Relaxed crystal structures

Rb4O (I4/mmm), relaxed in r2SCAN+rVV10:
{"group": "I4/mmm", "cell": {"a": 5.729, "c": 16.229}, "sites": [["O", "2a", 0, 0, 0], ["Rb", "4c", 0, 0.5, 0], ["Rb", "4e", 0, 0, 0.1646]]}

Rb3O (P63/mcm), relaxed in r2SCAN+rVV10:
{"group": "P6_3/mcm", "cell": {"a": 8.236, "c": 7.232}, "sites": [["O", "2b", 0, 0, 0], ["Rb", "6g", 0.246, 0, 0.25]]}

Cs2RbO (P-3m1), relaxed in r2SCAN+rVV10:
{"group": "P-3m1", "cell": {"a": 4.347, "c": 11.696}, "sites": [["O", "1a", 0, 0, 0], ["Cs", "2d", "1/3", "2/3", 0.1236], ["Rb", "1b", 0, 0, 0.5]]}

Cs8Rb3O4 (P-3m1), relaxed in r2SCAN+rVV10:
{"group": "P-3m1", "cell": {"a": 8.275, "c": 11.82}, "sites": [["O", "1a", 0, 0, 0], ["O", "3e", 0.5, 0, 0], ["Cs", "6i", 0.1667, 0.8333, 0.1292], ["Cs", "2d", "2/3", "1/3", 0.1306], ["Rb", "1b", 0, 0, 0.5], ["Rb", "2d", "2/3", "1/3", 0.5259]]}

Cs8Rb9O4 (P-3), relaxed in r2SCAN+rVV10:
{"group": "P-3", "cell": {"a": 8.4, "c": 20.214}, "sites": [["O", "1a", 0, 0, 0], ["O", "3e", 0.5, 0, 0], ["Cs", "6g", 0.1649, 0.8314, 0.0745], ["Cs", "2d", "2/3", "1/3", 0.0748], ["Rb", "6g", 0.3344, 0.0007, 0.2941], ["Rb", "1b", 0, 0, 0.5], ["Rb", "2d", "2/3", "1/3", 0.5002]]}

Cs14Rb4O7 (P-3), relaxed in r2SCAN+rVV10:
{"group": "P-3", "cell": {"a": 10.77, "c": 11.646}, "sites": [["O", "1a", 0, 0, 0], ["O", "6g", 0.2855, 0.8567, 0], ["Cs", "6g", 0.1905, 0.2382, 0.1341], ["Cs", "6g", 0.4757, 0.0963, 0.133], ["Cs", "2d", "1/3", "2/3", 0.1349], ["Rb", "1b", 0, 0, 0.5], ["Rb", "3f", 0.5, 0, 0.5]]}

Cs14Rb4O7 (P-3), relaxed in r2SCAN:
{"group": "P-3", "cell": {"a": 10.932, "c": 12.311}, "sites": [["O", "1a", 0, 0, 0], ["O", "6g", 0.2855, 0.8568, 0.0003], ["Cs", "6g", 0.1906, 0.2381, 0.1257], ["Cs", "6g", 0.476, 0.0962, 0.1249], ["Cs", "2d", "1/3", "2/3", 0.1267], ["Rb", "1b", 0, 0, 0.5], ["Rb", "3f", 0.5, 0, 0.5]]}
